Relaxed crystal structures

Sc2OsPd (Fm-3m), relaxed in r2SCAN:
{"group": "Fm-3m", "cell": {"a": 6.471}, "sites": [["Sc", "8c", 0.25, 0.25, 0.25], ["Os", "4a", 0, 0, 0], ["Pd", "4b", 0.5, 0.5, 0.5]]}

ScTaReIr (F-43m), relaxed in r2SCAN:
{"group": "F-43m", "cell": {"a": 6.384}, "sites": [["Sc", "4a", 0, 0, 0], ["Ta", "4b", 0.5, 0.5, 0.5], ["Re", "4c", 0.25, 0.25, 0.25], ["Ir", "4d", 0.75, 0.75, 0.75]]}

ScReOs (Cmcm), relaxed in r2SCAN:
{"group": "Cmcm", "cell": {"a": 5.077, "b": 9.162, "c": 8.669}, "sites": [["Sc", "8f", 0, 0.3366, 0.065], ["Os", "4a", 0, 0, 0], ["Os", "4c", 0, 0.8239, 0.25], ["Re", "8g", 0.2552, 0.0848, 0.25]]}

Sc4Hf3Os9 (Pm-3m), relaxed in r2SCAN:
{"group": "Pm-3m", "cell": {"a": 6.389}, "sites": [["Os", "1a", 0, 0, 0], ["Hf", "3c", 0, 0.5, 0.5], ["Sc", "3d", 0.5, 0, 0], ["Sc", "1b", 0.5, 0.5, 0.5], ["Os", "8g", 0.2451, 0.2451, 0.2451]]}

Sc2Hf2Os3Pt (P4/mmm), relaxed in r2SCAN:
{"group": "P4/mmm", "cell": {"a": 3.253, "c": 12.855}, "sites": [["Pt", "1a", 0, 0, 0], ["Sc", "2h", 0.5, 0.5, 0.1271], ["Os", "2g", 0, 0, 0.2502], ["Hf", "2h", 0.5, 0.5, 0.3731], ["Os", "1b", 0, 0, 0.5]]}

Sc2Ta2Os2Pt (I4/mmm), relaxed in r2SCAN:
{"group": "I4/mmm", "cell": {"a": 3.211, "c": 22.788}, "sites": [["Pt", "2a", 0, 0, 0], ["Sc", "4e", 0, 0, 0.4286], ["Os", "4e", 0, 0, 0.1448], ["Ta", "4e", 0, 0, 0.289]]}

ScTaOs2 (P4/mmm), relaxed in r2SCAN:
{"group": "P4/mmm", "cell": {"a": 3.179, "c": 6.422}, "sites": [["Ta", "1a", 0, 0, 0], ["Sc", "1b", 0, 0, 0.5], ["Os", "2h", 0.5, 0.5, 0.2388]]}

Sc5Ta5Os6Pt2 (P4mm), relaxed in r2SCAN:
{"group": "P4mm", "cell": {"a": 3.205, "c": 29.167}, "sites": [["Pt", "1a", 0, 0, 0], ["Sc", "1b", 0.5, 0.5, 0.0554], ["Os", "1a", 0, 0, 0.1128], ["Ta", "1b", 0.5, 0.5, 0.1646], ["Ta", "1a", 0, 0, 0.2255], ["Os", "1b", 0.5, 0.5, 0.2773], ["Sc", "1a", 0, 0, 0.3348], ["Pt", "1b", 0.5, 0.5, 0.3904], ["Sc", "1a", 0, 0, 0.4462], ["Os", "1b", 0.5, 0.5, 0.5034], ["Ta", "1a", 0, 0, 0.5552], ["Ta", "1b", 0.5, 0.5, 0.6163], ["Os", "1a", 0, 0, 0.6674], ["Sc", "1b", 0.5, 0.5, 0.7251], ["Os", "1a", 0, 0, 0.7826], ["Ta", "1b", 0.5, 0.5, 0.8345], ["Os", "1a", 0, 0, 0.8876], ["Sc", "1b", 0.5, 0.5, 0.9442]]}
